Relaxed structures: LiAgGa2S4

In LiAgGa2S4, one Ag atom in 4 was replaced by Zn, Au or Pb. All runs used one cell of 32 atoms, in which the atoms and the lattice relaxed.

Zn substituting for Ag in LiAgGa2S4 (I-4), 1 in 4, relaxed in r2SCAN (VASP):
{"group": "I-4", "cell": {"a": 7.988, "c": 20.817}, "sites": [["Ag", "2a", 0, 0, 0], ["Ag", "2c", 0, 0.5, 0.25], ["Ag", "2d", 0, 0.5, 0.75], ["Ga", "4e", 0, 0, 0.247], ["Ga", "4f", 0, 0.5, 0], ["Ga", "8g", 0.2431, 0.2502, 0.3744], ["Li", "8g", 0.2486, 0.2488, 0.6241], ["S", "8g", 0.0078, 0.2298, 0.3127], ["S", "8g", 0.0116, 0.7313, 0.0655], ["S", "8g", 0.0127, 0.2348, 0.8168], ["S", "8g", 0.0137, 0.7492, 0.5607], ["Zn", "2b", 0, 0, 0.5]]}

Zn substituting for Ag in LiAgGa2S4 (I-4), 1 in 4, relaxed in PBEsol (GPAW):
{"group": "I-4", "cell": {"a": 7.944, "c": 21.017}, "sites": [["Ag", "2a", 0, 0, 0], ["Ag", "2c", 0, 0.5, 0.25], ["Ag", "2d", 0, 0.5, 0.75], ["Ga", "4e", 0, 0, 0.2472], ["Ga", "4f", 0, 0.5, 0.0005], ["Ga", "8g", 0.243, 0.251, 0.3743], ["Li", "8g", 0.2475, 0.2502, 0.6245], ["S", "8g", 0.005, 0.234, 0.3124], ["S", "8g", 0.0087, 0.736, 0.065], ["S", "8g", 0.0112, 0.2389, 0.8159], ["S", "8g", 0.012, 0.7509, 0.5606], ["Zn", "2b", 0, 0, 0.5]]}

Au substituting for Ag in LiAgGa2S4 (I-4), 1 in 4, relaxed in r2SCAN (VASP):
{"group": "I-4", "cell": {"a": 7.99, "c": 20.73}, "sites": [["Ag", "2a", 0, 0, 0], ["Ag", "2c", 0, 0.5, 0.25], ["Ag", "2d", 0, 0.5, 0.75], ["Au", "2b", 0, 0, 0.5], ["Ga", "4e", 0, 0, 0.2496], ["Ga", "4f", 0, 0.5, 0.0003], ["Ga", "8g", 0.2488, 0.2491, 0.3751], ["Li", "8g", 0.2492, 0.2505, 0.1248], ["S", "8g", 0.0105, 0.7328, 0.564], ["S", "8g", 0.0109, 0.2305, 0.3144], ["S", "8g", 0.0115, 0.2313, 0.8151], ["S", "8g", 0.012, 0.7309, 0.0647]]}

Au substituting for Ag in LiAgGa2S4 (I-4), 1 in 4, relaxed in PBEsol (GPAW):
{"group": "I-4", "cell": {"a": 7.955, "c": 20.876}, "sites": [["Ag", "2a", 0, 0, 0], ["Ag", "2c", 0, 0.5, 0.25], ["Ag", "2d", 0, 0.5, 0.75], ["Au", "2b", 0, 0, 0.5], ["Ga", "4e", 0, 0, 0.2496], ["Ga", "4f", 0, 0.5, 0.0003], ["Ga", "8g", 0.2493, 0.2494, 0.375], ["Li", "8g", 0.249, 0.7496, 0.3752], ["S", "8g", 0.0084, 0.7361, 0.5639], ["S", "8g", 0.0089, 0.2355, 0.8145], ["S", "8g", 0.009, 0.2349, 0.3139], ["S", "8g", 0.0097, 0.7353, 0.0642]]}

Pb substituting for Ag in LiAgGa2S4 (I-4), 1 in 4, relaxed in r2SCAN (VASP):
{"group": "I-4", "cell": {"a": 8.197, "c": 20.638}, "sites": [["Ag", "2a", 0, 0, 0], ["Ag", "2c", 0, 0.5, 0.25], ["Ag", "2d", 0, 0.5, 0.75], ["Ga", "4e", 0, 0, 0.253], ["Ga", "4f", 0, 0.5, 0.0009], ["Ga", "8g", 0.2425, 0.7531, 0.1282], ["Li", "8g", 0.2416, 0.2444, 0.1277], ["Pb", "2b", 0, 0, 0.5], ["S", "8g", 0.0123, 0.2321, 0.3157], ["S", "8g", 0.0131, 0.2274, 0.8113], ["S", "8g", 0.0132, 0.7111, 0.5723], ["S", "8g", 0.0137, 0.7318, 0.0639]]}

Pb substituting for Ag in LiAgGa2S4 (I-4), 1 in 4, relaxed in PBEsol (GPAW):
{"group": "I-4", "cell": {"a": 8.128, "c": 20.921}, "sites": [["Ag", "2a", 0, 0, 0], ["Ag", "2c", 0, 0.5, 0.25], ["Ag", "2d", 0, 0.5, 0.75], ["Ga", "4e", 0, 0, 0.2534], ["Ga", "4f", 0, 0.5, 0.0013], ["Ga", "8g", 0.2412, 0.7537, 0.1284], ["Li", "8g", 0.2414, 0.2448, 0.1284], ["Pb", "2b", 0, 0, 0.5], ["S", "8g", 0.0102, 0.2373, 0.315], ["S", "8g", 0.0108, 0.2319, 0.8103], ["S", "8g", 0.0109, 0.7137, 0.5727], ["S", "8g", 0.0109, 0.7373, 0.0634]]}
